Relaxed crystal structures

KP3O8 (P-3), relaxed in r2SCAN:
{"group": "P-3", "cell": {"a": 4.516, "c": 8.42}, "sites": [["K", "1a", 0, 0, 0], ["P", "1b", 0, 0, 0.5], ["P", "2d", "1/3", "2/3", 0.3144], ["O", "2d", "1/3", "2/3", 0.139], ["O", "6g", 0.0425, 0.3214, 0.3818]]}

KP3O8 (Pnma), relaxed in r2SCAN:
{"group": "Pnma", "cell": {"a": 12.366, "b": 13.096, "c": 4.557}, "sites": [["K", "4c", 0.0142, 0.25, 0.2242], ["P", "4c", 0.2696, 0.25, 0.7743], ["P", "8d", 0.2083, 0.5607, 0.5971], ["O", "4c", 0.1988, 0.25, 0.5168], ["O", "4c", 0.3886, 0.25, 0.7691], ["O", "8d", 0.1013, 0.5749, 0.7206], ["O", "8d", 0.2053, 0.0148, 0.3207], ["O", "8d", 0.2264, 0.1546, 0.9809]]}
